Relaxed structures from a DFT study of a free-standing (001) film of 16 cation layers cut from rutile (P42/mnm) TiO2; bare

They can include metastable forms, forms that only their symmetry keeps from distorting, and reference structures, such as a clean host or a free molecule. Many lattices were held, and may come from another functional. Learned potentials proposed many of the starting structures, and made any amorphous part.

A film (32 O and 16 Ti atoms), relaxed in r2SCAN+rVV10:
48
Lattice="4.5839 0 0 0 4.5839 0 0 0 36.4" pbc="T T F"
O 1.297 1.316 7.024
O 3.26 3.28 7.024
Ti 4.57 0.006 7.392
Ti 2.279 2.298 8.228
O 3.649 0.927 8.596
O 0.908 3.669 8.596
O 1.368 1.388 10.018
O 3.188 3.207 10.018
Ti 4.568 0.003 10.253
Ti 2.277 2.295 11.354
O 3.666 0.909 11.557
O 0.89 3.685 11.558
O 1.376 1.394 13.004
O 3.181 3.2 13.006
Ti 4.57 0.004 13.16
Ti 2.279 2.297 14.374
O 3.67 0.906 14.513
O 0.887 3.689 14.513
O 1.379 1.398 15.972
O 3.179 3.198 15.971
Ti 4.573 0.009 16.093
Ti 2.283 2.301 17.353
O 3.671 0.905 17.47
O 0.887 3.69 17.47
O 1.379 1.398 18.931
O 3.178 3.197 18.931
Ti 4.574 0.005 19.048
Ti 2.279 2.296 20.308
O 3.671 0.906 20.429
O 0.888 3.689 20.43
O 1.378 1.398 21.888
O 3.179 3.198 21.888
Ti 4.571 0.006 22.027
Ti 2.281 2.297 23.242
O 3.668 0.909 23.397
O 0.89 3.687 23.397
O 1.376 1.393 24.844
O 3.184 3.202 24.844
Ti 4.574 0.004 25.049
Ti 2.281 2.297 26.148
O 3.662 0.915 26.384
O 0.898 3.679 26.383
O 1.358 1.376 27.806
O 3.201 3.219 27.806
Ti 4.571 0.007 28.175
Ti 2.279 2.298 29.01
O 3.589 0.989 29.376
O 0.97 3.608 29.375
